Relaxed structures: Cu(111) on Ta-ended TaN(0001) (tungsten carbide structure)

The metal film is strained to fit the substrate, and the learned potential PET-MAD placed it. DFT then relaxed the substrate's upper half and the film's two nearest planes, with the rest of the film rigid.

The substrate's slab alone (21 N and 21 Ta atoms), relaxed in r2SCAN+rVV10:
42
Lattice="-1.4649 7.6119 0 -7.3246 2.5373 0 0 0 26.3365" pbc="T T F"
N -1.464 0.846 5.5
N -5.859 3.384 5.5
N -2.929 3.383 5.5
N -7.324 5.921 5.5
N -4.394 5.921 5.5
N -1.464 5.921 5.5
N -5.859 8.458 5.5
Ta 0 0 6.539
Ta -4.394 2.537 6.539
Ta -1.465 2.537 6.539
Ta -5.859 5.074 6.539
Ta -2.93 5.074 6.539
Ta -7.324 7.612 6.539
Ta -4.395 7.612 6.539
N -1.465 0.846 8.089
N -5.86 3.383 8.089
N -2.93 3.383 8.089
N -7.325 5.92 8.089
N -4.395 5.92 8.089
N -1.465 5.92 8.089
N -5.86 8.458 8.089
Ta -0.001 0 9.496
Ta -4.395 2.537 9.496
Ta -1.465 2.537 9.496
Ta -5.86 5.074 9.496
Ta -2.93 5.074 9.496
Ta -7.325 7.612 9.496
Ta -4.395 7.612 9.496
N -1.465 0.845 10.913
N -5.86 3.383 10.913
N -2.93 3.383 10.913
N -7.325 5.92 10.913
N -4.395 5.92 10.913
N -1.465 5.92 10.913
N -5.86 8.457 10.913
Ta -4.398 2.535 12.368
Ta -1.468 2.535 12.368
Ta -5.863 5.072 12.368
Ta -2.933 5.072 12.368
Ta -7.328 7.609 12.368
Ta -4.398 7.61 12.368
Ta -1.468 7.61 12.368

The strained film alone (36 Cu atoms), relaxed in r2SCAN+rVV10:
36
Lattice="-1.4649 7.6119 0 -7.3246 2.5373 0 0 0 26.3365" pbc="T T F"
Cu -0.554 2.02 14.742
Cu -2.995 2.866 14.742
Cu -5.437 3.711 14.742
Cu -1.042 4.557 14.742
Cu -3.484 5.403 14.742
Cu -5.925 6.249 14.742
Cu -1.531 7.095 14.742
Cu -3.972 7.94 14.742
Cu -6.414 8.786 14.742
Cu -1.042 0.611 16.741
Cu -3.484 1.456 16.741
Cu -5.925 2.302 16.741
Cu -1.531 3.148 16.741
Cu -3.972 3.994 16.741
Cu -6.414 4.839 16.741
Cu -2.019 5.685 16.741
Cu -4.46 6.531 16.741
Cu -6.902 7.377 16.741
Cu -2.017 1.74 18.758
Cu -4.459 2.586 18.758
Cu -6.9 3.432 18.758
Cu -2.506 4.278 18.758
Cu -4.947 5.123 18.758
Cu -7.389 5.969 18.758
Cu -2.994 6.815 18.758
Cu -5.435 7.661 18.758
Cu -7.877 8.507 18.758
Cu -0.552 2.022 20.814
Cu -2.994 2.868 20.814
Cu -5.435 3.714 20.814
Cu -1.041 4.56 20.814
Cu -3.482 5.405 20.814
Cu -5.924 6.251 20.814
Cu -1.529 7.097 20.814
Cu -3.971 7.943 20.814
Cu -6.412 8.788 20.814
